Relaxed structures: Mg2HgZn2Se5

In Mg2HgZn2Se5, every Se atom was replaced by S or Te. Each began in the structure of Mg2HgZn2Se5, and the atoms and the lattice relaxed within its symmetry.

Mg2HgZn2Se5 (I-4m2), relaxed in r2SCAN (VASP):
{"group": "I-4m2", "cell": {"a": 4.144, "c": 29.574}, "sites": [["Hg", "2a", 0, 0, 0], ["Mg", "4e", 0, 0, 0.199], ["Se", "2c", 0, 0.5, 0.25], ["Se", "4f", 0, 0.5, 0.0565], ["Se", "4f", 0, 0.5, 0.648], ["Zn", "4e", 0, 0, 0.3982]]}

Mg2HgZn2Se5 (I-4m2), relaxed in PBEsol (VASP):
{"group": "I-4m2", "cell": {"a": 4.129, "c": 29.468}, "sites": [["Hg", "2a", 0, 0, 0], ["Mg", "4e", 0, 0, 0.1986], ["Se", "2c", 0, 0.5, 0.25], ["Se", "4f", 0, 0.5, 0.0559], ["Se", "4f", 0, 0.5, 0.6471], ["Zn", "4e", 0, 0, 0.3988]]}

Mg2HgZn2S5 (I-4m2), relaxed in PBEsol (VASP):
{"group": "I-4m2", "cell": {"a": 3.93, "c": 28.095}, "sites": [["Hg", "2a", 0, 0, 0], ["Mg", "4e", 0, 0, 0.1987], ["S", "2c", 0, 0.5, 0.25], ["S", "4f", 0, 0.5, 0.0568], ["S", "4f", 0, 0.5, 0.6474], ["Zn", "4e", 0, 0, 0.3982]]}

Mg2HgZn2S5 (I-4m2), held on the lattice of Mg2HgZn2Se5, relaxed in r2SCAN (VASP):
{"group": "I-4m2", "cell": {"a": 4.144, "c": 29.574}, "sites": [["Hg", "2a", 0, 0, 0], ["Mg", "4e", 0, 0, 0.1989], ["S", "2c", 0, 0.5, 0.25], ["S", "4f", 0, 0.5, 0.057], ["S", "4f", 0, 0.5, 0.6482], ["Zn", "4e", 0, 0, 0.3978]]}

Mg2HgZn2S5 (I-4m2), held on the lattice of Mg2HgZn2Se5, relaxed in PBEsol (VASP):
{"group": "I-4m2", "cell": {"a": 4.129, "c": 29.468}, "sites": [["Hg", "2a", 0, 0, 0], ["Mg", "4e", 0, 0, 0.1983], ["S", "2c", 0, 0.5, 0.25], ["S", "4f", 0, 0.5, 0.0562], ["S", "4f", 0, 0.5, 0.6469], ["Zn", "4e", 0, 0, 0.3988]]}
